Relaxed structures: Fm-3m GdSb(100) on Fm-3m Cu(111)

4 cells of GdSb(100) on 14 of Cu(111), with [011] along [1-21]; the film is strained by +0.3% and −0.7% in the plane and +0.3% along its normal. The learned potential PET-MAD placed the film on the substrate, for up to three pairs of terminations. DFT then relaxed up to 6 Å on each side of the interface, with the rest of the substrate held and the rest of the film rigid, and the same atoms of each slab alone.

The strained slab of Fm-3m GdSb(100) alone (16 Gd and 16 Sb atoms), relaxed in r2SCAN+rVV10:
32
Lattice="0 4.3716 0 -17.6675 0 0 0 0 23.04" pbc="T T F"
Sb -13.508 1.064 6.746
Sb -9.091 1.064 6.746
Sb -4.674 1.064 6.746
Sb -0.257 1.064 6.746
Gd -15.716 3.25 6.968
Gd -11.299 3.25 6.967
Gd -6.882 3.25 6.967
Gd -2.465 3.25 6.968
Gd -13.507 1.064 9.914
Gd -9.09 1.063 9.914
Gd -4.673 1.063 9.914
Gd -0.256 1.063 9.914
Sb -15.715 3.249 9.994
Sb -11.298 3.249 9.994
Sb -6.881 3.249 9.994
Sb -2.464 3.249 9.994
Sb -13.506 1.061 13.025
Sb -9.089 1.061 13.025
Sb -4.672 1.061 13.025
Sb -0.255 1.061 13.025
Gd -15.712 3.247 13.104
Gd -11.295 3.247 13.104
Gd -6.878 3.247 13.104
Gd -2.461 3.247 13.104
Gd -13.51 1.063 16.013
Gd -9.093 1.063 16.013
Gd -4.676 1.063 16.013
Gd -0.259 1.063 16.013
Sb -15.717 3.248 16.259
Sb -11.3 3.248 16.259
Sb -6.883 3.248 16.259
Sb -2.467 3.248 16.259
